Relaxed surfaces of NaCaKLu4O8 (P21/m)

Miller indices refer to the conventional cell with roughly a = 5.8 Å, b = 6.7 Å, c = 11.6 Å, beta = 90.2°. A slab's termination, or an adsorbate's site, needn't be the most stable one. Unless it was free, the lattice is the bulk crystal's, which may come from another functional.

A (001) slab (2 Ca, 2 K, 8 Lu, 2 Na and 16 O atoms), relaxed in r2SCAN:
30
Lattice="5.7691 0 0 0 6.6826 0 0 0 27.548" pbc="T T F"
K 4.974 1.671 8.115
O 0.153 0.068 10.01
O 3.184 1.671 9.991
O 0.153 3.273 10.01
O 3.118 5.012 9.983
Lu 2.129 0.002 10.874
Lu 2.129 3.339 10.874
Lu 5.039 5.012 10.909
Lu 5.034 1.671 11.193
O 1.209 5.012 12.21
O 1.229 1.671 12.276
O 3.99 3.343 12.341
O 3.99 6.681 12.341
Ca 3.077 5.012 13.727
Na 0.162 0 13.774
Ca 3.016 1.671 13.821
Na 0.162 3.341 13.774
O 2.103 0.002 15.207
O 2.103 3.339 15.207
O 4.884 1.671 15.338
O 4.864 5.012 15.272
Lu 1.059 5.012 16.355
Lu 1.054 1.671 16.639
Lu 3.964 3.343 16.674
Lu 3.964 6.681 16.674
O 0.171 3.41 17.538
O 0.171 6.614 17.538
O 2.975 1.671 17.565
O 2.908 5.012 17.557
K 1.119 5.012 19.433

A (12-2) slab (8 Ca, 8 K, 32 Lu, 8 Na and 64 O atoms), relaxed in r2SCAN with the first 52 atoms held:
120
Lattice="13.3337 0 0 3.2092 13.3111 0 0 0 25.2195" pbc="T T F"
K 14.762 7.568 10.533
Lu 8.183 11.181 10.841
Lu 11.519 11.212 10.837
Lu 4.827 11.316 10.802
Lu 14.86 11.189 10.856
O 3.144 12.827 11.147
O 6.569 12.863 11.075
O 13.232 12.86 11.068
O 9.821 12.805 11.151
Na 1.675 1.274 11.312
Ca 5.005 1.257 11.322
Na 8.341 1.274 11.312
Ca 11.678 1.29 11.302
O 3.415 3.032 11.477
O 13.323 2.995 11.549
O 10.071 3.054 11.473
O 6.66 2.998 11.555
Lu 1.732 4.542 11.822
Lu 8.373 4.646 11.787
Lu 5.032 4.669 11.768
Lu 11.709 4.677 11.783
K 5.13 8.29 12.091
O 3.346 5.939 12.233
O 6.702 5.947 12.227
O 10.023 5.947 12.248
O 13.434 5.894 12.211
O 4.877 11.185 12.971
O 8.198 11.185 12.992
O 11.554 11.193 12.987
O 14.799 11.238 13.009
K 9.77 8.842 13.128
Lu 3.19 12.455 13.436
Lu 6.526 12.486 13.433
Lu 13.168 12.59 13.398
Lu 9.867 12.463 13.452
O 1.62 0.767 13.746
O 5.03 0.823 13.664
O 8.276 0.79 13.742
O 11.701 0.826 13.67
Na 3.349 2.547 13.908
Na 10.016 2.547 13.908
Ca 13.346 2.531 13.918
Ca 6.686 2.564 13.897
O 5.078 4.328 14.069
O 8.331 4.269 14.145
O 11.756 4.305 14.073
O 1.668 4.272 14.151
Lu 10.073 5.816 14.417
Lu 3.381 5.92 14.382
Lu 13.374 5.943 14.363
Lu 6.717 5.951 14.379
K 13.471 9.564 14.687
O 4.901 8.813 7.801
O 11.436 8.834 7.826
O 8.187 8.755 7.979
O 14.867 8.711 8.061
Lu 3.188 9.877 8.299
Lu 13.173 9.85 8.32
Lu 6.524 9.978 8.318
Lu 9.824 10.03 8.251
K 6.361 6.72 8.355
O 14.794 11.608 8.6
O 4.929 11.693 8.611
O 8.124 11.674 8.593
O 11.573 11.657 8.631
Ca 3.304 0.001 8.702
Ca 13.185 13.233 8.712
Na 9.884 13.261 8.742
Na 16.517 13.253 8.677
O 1.75 1.828 8.926
O 8.41 1.779 8.952
O 4.979 1.752 9.087
O 11.65 1.756 9.072
Lu 10.021 3.244 9.322
Lu 13.383 3.221 9.32
Lu 3.356 3.299 9.308
K 10.254 7.024 9.294
Lu 6.724 3.135 9.356
O 5.111 4.562 9.56
O 8.329 4.583 9.61
O 11.697 4.573 9.59
O 1.672 4.558 9.686
O 3.225 9.918 10.437
O 9.86 9.921 10.402
O 13.187 9.9 10.448
O 6.467 9.951 10.443
O 5.04 7.211 14.818
O 8.433 7.181 14.777
O 11.675 7.214 14.783
O 15.047 7.232 14.771
O 13.228 12.574 15.534
O 6.571 12.549 15.609
O 3.202 12.559 15.629
O 9.789 12.571 15.66
Lu 8.335 0.522 15.911
Lu 1.67 0.577 15.897
Lu 11.641 0.6 15.899
Lu 4.967 0.687 15.864
K 4.646 10.108 15.926
O 6.712 2.069 16.132
O 13.374 2.065 16.147
O 3.28 2.043 16.268
O 9.94 1.993 16.293
Ca 8.387 3.82 16.517
Ca 1.715 3.899 16.507
Na 5.016 3.871 16.477
Na 11.716 3.88 16.542
O 9.971 5.439 16.608
O 3.327 5.475 16.589
O 6.776 5.459 16.626
O 13.439 5.524 16.62
Lu 8.375 7.154 16.902
Lu 11.712 7.255 16.92
Lu 15.061 7.282 16.9
K 8.539 10.412 16.865
Lu 5.076 7.103 16.969
O 6.712 8.377 17.241
O 13.367 8.421 17.158
O 3.464 8.298 17.393
O 9.999 8.319 17.419

A (203) slab (10 Ca, 10 K, 40 Lu, 10 Na and 80 O atoms), relaxed in r2SCAN:
150
Lattice="6.6826 0 0 0 29.3199 0 0 0 25.481" pbc="T T F"
O 5.012 1.205 7.649
K 5.012 3.63 7.851
O 1.671 1.285 8.012
O 0.004 16.008 7.954
O 3.337 16.008 7.954
Na 0.017 25.986 7.955
Na 3.324 25.986 7.955
Lu 0.003 0.015 8.097
Lu 3.338 0.015 8.097
O 0.004 9.69 8.089
O 3.337 9.69 8.089
Lu 5.012 14.795 8.105
K 1.671 18.392 8.125
Lu 0 22.666 8.12
Lu 3.342 22.666 8.12
O 1.671 24.119 8.125
O 5.012 24.125 8.14
O 3.354 6.789 8.185
O 6.67 6.789 8.185
Lu 1.671 8.116 8.212
Lu 5.012 8.136 8.241
Ca 1.671 11.402 8.2
Ca 5.012 11.394 8.191
O 0.006 13.011 8.226
O 3.336 13.011 8.226
O 1.671 21.251 8.216
O 5.012 21.3 8.205
O 1.671 27.711 8.212
O 5.012 27.677 8.181
Lu 1.671 14.84 8.267
K 5.012 17.26 10.139
O 5.012 14.471 10.193
O 3.366 29.068 10.244
O 6.658 29.068 10.244
Lu 0.008 6.187 10.259
Lu 3.333 6.187 10.259
O 1.671 7.875 10.336
O 1.671 14.458 10.346
Lu 5.012 20.86 10.311
O 0.004 22.585 10.291
O 3.337 22.585 10.291
Lu 5.012 27.63 10.326
O 5.012 7.88 10.358
Lu 1.671 20.903 10.369
Lu 1.671 27.734 10.433
K 1.671 2.022 10.489
O 5.012 4.896 10.476
Na 0.019 9.745 10.5
Na 3.322 9.745 10.5
O 1.671 11.513 10.529
O 5.012 11.501 10.508
Lu 3.356 13.157 10.541
Lu 6.668 13.157 10.541
O 0.007 19.53 10.478
O 3.334 19.53 10.478
Ca 5.012 24.338 10.456
Ca 1.671 24.372 10.455
O 1.671 4.899 10.553
O 0.006 26.008 10.557
O 3.335 26.008 10.557
K 5.012 0.74 12.394
O 5.012 27.429 12.545
Lu 5.012 4.518 12.618
O 3.348 6.267 12.593
O 6.676 6.267 12.593
Lu 0.012 19.157 12.635
Lu 3.33 19.157 12.635
O 1.671 20.812 12.639
O 5.012 20.805 12.629
O 1.671 27.425 12.635
Lu 1.671 4.581 12.688
Ca 1.671 7.988 12.74
Ca 5.012 7.964 12.741
O 3.352 12.726 12.662
O 6.671 12.726 12.662
Na 0 22.636 12.74
Na 3.341 22.636 12.74
O 0.011 3.226 12.819
O 3.33 3.226 12.819
Lu 5.012 11.372 12.793
O 5.012 17.848 12.846
O 5.012 24.461 12.842
Lu 3.353 26.116 12.846
Lu 6.671 26.116 12.846
O 0.006 9.685 12.888
O 3.335 9.685 12.888
Lu 1.671 11.434 12.863
O 1.671 17.843 12.936
O 1.671 24.468 12.852
K 1.671 15.212 13.087
Lu 0.015 2.795 14.94
Lu 3.327 2.795 14.94
O 5.012 11.054 14.928
O 3.348 19.265 14.924
O 6.676 19.265 14.924
O 5.012 4.439 14.952
O 1.671 4.451 14.973
Na 3.36 6.208 14.981
Na 6.663 6.208 14.981
O 1.671 11.057 15.005
K 5.012 13.931 14.992
Lu 5.012 17.538 15.048
Ca 1.671 20.934 15.025
Ca 5.012 20.9 15.026
O 3.348 25.742 15.003
O 6.676 25.742 15.003
O 5.012 1.495 15.135
O 1.671 8.073 15.123
O 5.012 8.078 15.145
Lu 5.012 24.37 15.112
Lu 3.349 9.765 15.222
Lu 6.674 9.765 15.222
O 0.024 16.204 15.237
O 3.317 16.204 15.237
Lu 1.671 17.643 15.155
O 3.345 22.687 15.19
O 6.678 22.687 15.19
Lu 1.671 24.413 15.17
O 1.671 1.482 15.288
K 1.671 28.012 15.342
Lu 5.012 1.113 17.214
Lu 1.671 7.817 17.24
O 3.347 2.942 17.255
O 6.677 2.942 17.255
Ca 1.671 4.558 17.29
Ca 5.012 4.551 17.281
Lu 5.012 7.837 17.269
O 0.013 9.163 17.296
O 3.328 9.163 17.296
O 1.671 17.596 17.3
O 5.012 17.561 17.269
O 1.671 21.147 17.341
O 1.671 23.972 17.276
O 5.012 24.021 17.265
Lu 1.671 1.157 17.376
O 3.345 6.262 17.392
O 6.679 6.262 17.392
Lu 3.345 15.937 17.384
Lu 6.679 15.937 17.384
O 5.012 21.153 17.356
Lu 0 22.606 17.361
Lu 3.341 22.606 17.361
K 5.012 26.88 17.356
O 5.012 14.668 17.469
Na 3.358 19.287 17.526
Na 6.665 19.287 17.526
O 3.346 29.264 17.527
O 6.678 29.264 17.527
K 1.671 12.323 17.63
O 1.671 14.747 17.832

A (001) slab (2 Ca, 2 K, 8 Lu, 2 Na and 16 O atoms), relaxed in r2SCAN:
30
Lattice="5.7691 0 0 0 6.6826 0 0 0 27.4719" pbc="T T F"
K 1.128 5.012 8.096
O 0.18 3.394 9.948
O 3.047 5.012 9.945
O 0.18 6.63 9.948
O 3.084 1.671 9.989
Lu 5.018 1.671 10.846
Lu 2.106 0.015 10.933
Lu 2.106 3.326 10.933
Lu 4.972 5.012 10.991
O 1.178 1.671 12.213
O 1.182 5.012 12.248
O 3.978 3.349 12.285
O 3.978 6.675 12.285
Na 0.162 0 13.736
Ca 3.077 1.671 13.718
Na 0.162 3.341 13.736
Ca 3.015 5.012 13.754
O 2.115 0.008 15.187
O 4.911 1.671 15.224
O 2.115 3.334 15.187
O 4.914 5.012 15.258
Lu 1.12 1.671 16.481
Lu 3.987 3.356 16.539
Lu 3.987 6.667 16.539
Lu 1.074 5.012 16.626
O 0.144 0.053 17.524
O 3.046 1.671 17.527
O 0.144 3.288 17.524
O 3.008 5.012 17.483
K 4.965 1.671 19.376

A (102) slab (6 Ca, 6 K, 24 Lu, 6 Na and 48 O atoms), relaxed in r2SCAN with the first 30 atoms held:
90
Lattice="6.6826 0 0 0 16.4993 0 0 0 27.3956" pbc="T T F"
K 1.671 13.609 11.958
Lu 0.01 1.158 12.269
Lu 3.331 1.158 12.269
O 5.012 16.314 12.31
O 1.671 16.291 12.393
O 5.012 2.749 12.513
O 1.671 2.756 12.537
Na 0 4.566 12.82
Na 3.341 4.566 12.82
O 1.671 6.382 13.126
O 5.012 6.375 13.102
O 5.012 9.339 13.247
O 1.671 9.316 13.329
Lu 3.351 7.973 13.37
Lu 6.672 7.973 13.37
K 5.012 12.021 13.681
O 0.01 14.346 14.391
O 3.331 14.346 14.391
Lu 5.012 15.687 14.381
Lu 1.671 15.746 14.477
O 3.345 0.885 14.596
O 6.679 0.885 14.596
Ca 1.671 2.593 14.919
Ca 5.012 2.56 14.899
O 0.004 4.268 15.222
O 3.337 4.268 15.222
Lu 5.012 5.906 15.341
Lu 1.671 5.965 15.437
O 3.351 7.307 15.427
O 6.673 7.307 15.427
K 1.671 1.052 8.093
O 5.012 3.819 8.147
O 1.671 3.771 8.197
Lu 3.343 5.216 8.248
Lu 6.681 5.216 8.248
O 1.671 6.636 8.422
O 5.012 6.638 8.435
Na 0.01 8.613 8.551
Na 3.331 8.613 8.551
O 5.012 13.143 8.86
O 5.012 10.248 9
O 1.671 10.292 9.022
Lu 0.009 11.915 9.167
Lu 3.332 11.915 9.167
O 1.671 13.21 9.262
K 5.012 15.41 9.791
O 0.043 1.805 10.193
O 3.299 1.805 10.193
Lu 5.012 3.11 10.16
Lu 1.671 3.261 10.32
O 3.346 4.842 10.389
O 6.678 4.842 10.389
Ca 5.012 6.613 10.765
Ca 1.671 6.665 10.768
O 0.006 8.229 11.067
O 3.335 8.229 11.067
Lu 5.012 9.914 11.136
Lu 1.671 9.989 11.244
O 3.361 11.329 11.241
O 6.663 11.329 11.241
K 1.671 9.559 16.152
O 5.012 12.323 16.426
Lu 0.016 13.653 16.436
Lu 3.326 13.653 16.436
O 1.671 12.285 16.567
O 1.671 15.265 16.699
O 5.012 15.259 16.673
Na 3.36 0.546 16.936
Na 6.664 0.546 16.936
O 1.671 2.356 17.286
O 5.012 2.362 17.287
O 1.671 5.315 17.472
O 5.012 5.367 17.451
Lu 3.347 4.05 17.617
Lu 6.677 4.05 17.617
K 5.012 8.186 18
Lu 5.012 11.663 18.43
O 3.349 10.44 18.53
O 6.675 10.44 18.53
Lu 1.671 11.67 18.585
O 3.347 13.443 18.74
O 6.677 13.443 18.74
Ca 1.671 15.076 19.012
Ca 5.012 15.066 18.997
O 0 0.227 19.305
O 3.341 0.227 19.305
Lu 1.671 1.833 19.355
Lu 5.012 1.828 19.361
O 3.344 3.118 19.557
O 6.68 3.118 19.557

A (101) slab (4 Ca, 4 K, 16 Lu, 4 Na and 32 O atoms), relaxed in r2SCAN:
60
Lattice="6.6826 0 0 0 13.2001 0 0 0 26.0055" pbc="T T F"
Na 3.317 12.849 7.75
O 1.746 11.304 8.19
O 4.933 11.322 8.196
Lu 6.68 9.989 8.424
Lu 3.342 9.831 8.466
O 1.628 8.534 8.814
O 5.061 8.581 8.799
K 1.638 5.676 9.177
O 3.338 3.368 9.41
O 0.012 3.42 9.468
Lu 5.032 2.206 9.829
Lu 1.663 2.283 9.99
O 3.337 0.492 10.118
O 0.013 0.53 10.257
Ca 1.654 12.07 10.377
Ca 5.029 12.052 10.379
O 3.342 10.228 10.609
O 0.004 10.285 10.586
Lu 5.022 8.574 10.933
Lu 1.665 8.618 10.971
O 3.336 7.31 11.348
K 5.019 4.958 11.376
O 0.009 7.301 11.382
O 5 2.243 11.921
O 1.681 2.257 12.086
Lu 3.356 0.953 12.476
Lu 6.666 0.971 12.486
O 1.68 12.586 12.74
O 5.007 12.578 12.742
Na 3.344 10.741 12.997
Na 0.002 10.758 13.008
O 1.666 8.921 13.264
O 5.021 8.912 13.266
Lu 0.015 7.346 13.53
Lu 3.325 7.327 13.519
O 5.022 6.042 13.92
O 1.659 6.055 14.085
O 3.35 0.998 14.623
K 1.678 3.341 14.63
O 6.678 0.989 14.658
Lu 5.006 12.881 15.035
Lu 1.681 12.924 15.072
O 3.345 11.214 15.42
O 0.001 11.27 15.397
Ca 1.688 9.447 15.626
Ca 4.995 9.428 15.629
O 3.354 7.769 15.748
O 6.678 7.807 15.888
Lu 5.004 6.016 16.016
Lu 1.691 6.092 16.177
O 3.353 4.878 16.538
O 6.679 4.931 16.596
K 4.979 2.623 16.828
O 1.719 12.918 17.206
O 4.969 12.965 17.191
Lu 0.001 11.668 17.539
Lu 3.339 11.51 17.582
O 1.592 10.177 17.81
O 5.087 10.195 17.815
Na 6.658 8.65 18.256

A (201) slab (8 Ca, 8 K, 32 Lu, 8 Na and 64 O atoms), relaxed in r2SCAN:
120
Lattice="6.6826 0 0 0 24.5124 0 0 0 26.8107" pbc="T T F"
Na 3.334 24.245 7.818
Ca 5 12.195 8.024
O 4.998 14.468 8.022
O 3.456 10.614 8.523
O 6.552 10.616 8.523
O 1.759 22.836 8.57
O 4.945 22.853 8.576
K 1.675 5.935 8.701
O 1.655 15.808 8.71
O 3.35 3.739 8.819
O 0.022 3.779 8.845
Lu 0.01 21.592 9.049
Lu 1.663 9.534 9.143
Lu 3.355 21.439 9.121
Lu 5.005 9.244 9.209
Lu 0.049 14.671 9.317
Lu 3.268 14.684 9.319
Lu 5.042 2.642 9.402
Lu 1.674 2.718 9.525
O 0.068 7.984 9.658
O 3.26 7.984 9.658
O 1.637 20.272 9.74
O 5.074 20.285 9.707
O 3.347 1.03 9.99
O 0.023 1.089 10.132
O 1.664 13.346 10.073
O 5.007 13.061 10.201
K 5.007 5.617 10.323
K 1.59 17.705 10.509
Ca 1.668 23.998 10.568
Ca 5.037 23.982 10.576
Na 0.052 11.675 10.663
Na 3.274 11.677 10.661
O 0.014 22.309 11.123
O 1.663 9.952 11.248
O 3.356 22.258 11.154
O 5.005 9.841 11.262
O 5.013 3.096 11.44
O 3.383 15.314 11.379
O 6.623 15.316 11.375
O 1.69 3.143 11.576
Lu 0.019 8.352 11.821
Lu 3.308 8.352 11.821
Lu 5.034 20.697 11.793
Lu 1.677 20.77 11.833
Lu 5.003 14.046 12.094
Lu 3.365 1.945 12.235
Lu 6.68 1.958 12.238
Lu 1.662 14.248 12.164
O 5.005 7.219 12.515
O 0.022 19.541 12.486
O 3.346 19.549 12.453
O 1.664 7.245 12.604
O 5.016 0.448 12.79
O 1.694 0.461 12.787
O 0.019 12.623 12.905
O 3.308 12.623 12.904
K 5 17.185 12.984
Ca 5.005 10.938 13.376
Ca 1.663 11.011 13.434
Na 0.014 23.24 13.407
Na 3.355 23.222 13.403
K 1.659 4.764 13.826
O 3.36 9.326 13.906
O 6.649 9.326 13.906
O 1.674 21.501 14.02
O 5.035 21.489 14.024
O 5.005 14.704 14.207
O 3.364 2.408 14.324
O 1.663 14.73 14.296
O 0.005 2.4 14.357
Lu 5.003 7.701 14.646
Lu 0.024 20.004 14.576
Lu 3.339 19.991 14.573
Lu 1.662 7.903 14.717
Lu 5.019 1.179 14.978
Lu 1.693 1.253 15.018
Lu 3.36 13.597 14.989
Lu 6.649 13.597 14.989
O 5.032 18.806 15.235
O 0.041 6.635 15.432
O 3.282 6.633 15.436
O 1.672 18.853 15.37
O 1.664 12.108 15.549
O 5.005 11.997 15.562
O 0.015 24.204 15.657
O 3.355 24.153 15.688
Na 3.394 10.274 16.148
Na 6.616 10.272 16.149
Ca 1.696 22.479 16.235
Ca 5.01 22.463 16.243
K 4.931 4.244 16.302
K 1.665 16.332 16.488
O 1.665 8.888 16.609
O 5.005 8.603 16.738
O 3.365 20.86 16.679
O 0.006 20.919 16.821
O 1.733 1.665 17.104
O 4.978 1.677 17.07
O 3.41 13.965 17.153
O 6.601 13.965 17.152
Lu 5.016 19.231 17.286
Lu 1.7 19.307 17.409
Lu 3.39 7.278 17.494
Lu 6.61 7.265 17.492
Lu 1.664 12.705 17.602
Lu 0.014 0.51 17.69
Lu 5.004 12.415 17.667
Lu 3.351 0.357 17.762
O 0.009 18.21 17.992
O 3.363 18.17 17.966
O 4.996 6.141 18.101
K 5.016 16.014 18.11
O 1.604 23.609 18.235
O 5.1 23.625 18.24
O 0.115 11.335 18.287
O 3.21 11.334 18.287
O 1.657 7.481 18.789
Ca 1.659 9.754 18.787
Na 6.675 22.216 18.993
